Relaxed surfaces of CaPb3Se4 (Pm-3m)

Miller indices refer to the conventional cell with roughly a = 6.1 Å. A slab's termination, or an adsorbate's site, needn't be the most stable one. Unless it was free, the lattice is the bulk crystal's, which may come from another functional.

A (100) slab (3 Ca, 9 Pb and 12 Se atoms), relaxed in r2SCAN+rVV10 with the first 8 atoms held:
24
Lattice="6.0929 0 0 0 6.0929 0 0 0 30.2522" pbc="T T F"
Ca 0 0 13.603
Se 3.046 0 13.603
Se 0 3.046 13.603
Pb 3.046 3.046 13.603
Se 0 0 16.649
Pb 3.046 0 16.649
Pb 0 3.046 16.649
Se 3.046 3.046 16.649
Se 3.046 0 7.507
Se 0 3.046 7.507
Pb 3.046 3.046 7.537
Ca 0 0 7.708
Se 3.046 3.046 10.407
Pb 3.046 0 10.469
Pb 0 3.046 10.469
Se 0 0 10.588
Ca 0 0 19.699
Se 3.046 0 19.751
Se 0 3.046 19.751
Pb 3.046 3.046 19.826
Se 0 0 22.568
Pb 3.046 0 22.641
Pb 0 3.046 22.641
Se 3.046 3.046 22.709

A (110) slab (3 Ca, 9 Pb and 12 Se atoms), relaxed in r2SCAN+rVV10:
24
Lattice="6.0929 0 0 0 8.6166 0 0 0 27.9449" pbc="T T F"
Se 0 6.27 7.706
Pb 3.046 6.372 7.739
Pb 0 8.418 9.503
Se 3.046 8.534 9.575
Se 3.046 4.325 9.681
Ca 0 4.475 9.899
Pb 3.046 2.136 11.817
Pb 3.046 6.504 11.773
Se 0 6.671 11.8
Se 0 2.241 11.86
Ca 0 0.138 13.972
Se 3.046 0.077 13.972
Pb 0 4.264 13.972
Se 3.046 4.258 13.972
Pb 3.046 2.136 16.128
Se 0 2.241 16.085
Se 0 6.671 16.145
Pb 3.046 6.504 16.172
Ca 0 4.475 18.046
Se 3.046 4.325 18.264
Pb 0 8.418 18.442
Se 3.046 8.534 18.37
Se 0 6.27 20.239
Pb 3.046 6.372 20.206

A (310) slab (6 Ca, 18 Pb and 24 Se atoms), relaxed in r2SCAN+rVV10 with the first 20 atoms held:
48
Lattice="6.0929 0 0 0 19.2673 0 0 0 28.5071" pbc="T T F"
Ca 0 1.927 12.327
Se 3.046 1.927 12.327
Pb 0 11.56 12.327
Se 3.046 11.56 12.327
Se 0 8.67 13.29
Pb 3.046 8.67 13.29
Se 0 18.304 13.29
Pb 3.046 18.304 13.29
Pb 0 5.78 14.254
Se 3.046 5.78 14.254
Ca 0 15.414 14.254
Se 3.046 15.414 14.254
Se 0 2.89 15.217
Pb 3.046 2.89 15.217
Se 0 12.524 15.217
Pb 3.046 12.524 15.217
Pb 0 0 16.18
Se 3.046 0 16.18
Ca 0 9.634 16.18
Se 3.046 9.634 16.18
Se 0 15.969 7.551
Pb 3.046 16.086 7.603
Se 3.046 13.397 8.478
Ca 0 13.361 8.704
Se 0 10.495 9.533
Pb 3.046 10.493 9.652
Pb 0 17.132 10.093
Se 3.046 17.274 10.179
Se 3.046 7.683 10.447
Ca 0 7.707 10.604
Pb 3.046 14.522 11.245
Se 0 4.809 11.439
Se 0 14.529 11.365
Pb 3.046 4.802 11.555
Se 0 16.398 16.953
Pb 3.046 16.368 16.978
Se 0 6.839 17.222
Pb 3.046 6.722 17.319
Ca 0 4.064 18.015
Pb 0 13.392 17.99
Se 3.046 13.428 18.01
Se 3.046 3.831 18.137
Se 0 10.614 18.873
Pb 3.046 10.633 18.884
Pb 0 7.543 20.046
Se 3.046 7.578 20.09
Se 0 4.785 20.743
Pb 3.046 4.826 20.795

A (210) slab (4 Ca, 12 Pb and 16 Se atoms), relaxed in r2SCAN+rVV10 with the first 16 atoms held:
32
Lattice="6.0929 0 0 0 13.6241 0 0 0 24.5568" pbc="T T F"
Se 0 5.45 10.235
Pb 3.046 5.45 10.235
Pb 0 12.262 10.235
Se 3.046 12.262 10.235
Ca 0 2.725 11.597
Se 3.046 2.725 11.597
Se 0 9.537 11.597
Pb 3.046 9.537 11.597
Se 0 0 12.96
Pb 3.046 0 12.96
Pb 0 6.812 12.96
Se 3.046 6.812 12.96
Se 0 4.087 14.322
Pb 3.046 4.087 14.322
Ca 0 10.899 14.322
Se 3.046 10.899 14.322
Se 3.046 4.165 7.645
Pb 0 4.037 7.722
Se 0 10.801 7.738
Pb 3.046 10.822 7.756
Pb 3.046 1.611 8.901
Se 3.046 8.216 8.885
Se 0 1.543 8.961
Ca 0 8.297 9.042
Pb 3.046 7.977 15.63
Se 0 8.15 15.593
Pb 0 1.067 15.66
Se 3.046 1.239 15.682
Ca 0 5.57 16.693
Pb 3.046 12.275 16.819
Se 0 12.174 16.874
Se 3.046 5.406 16.973
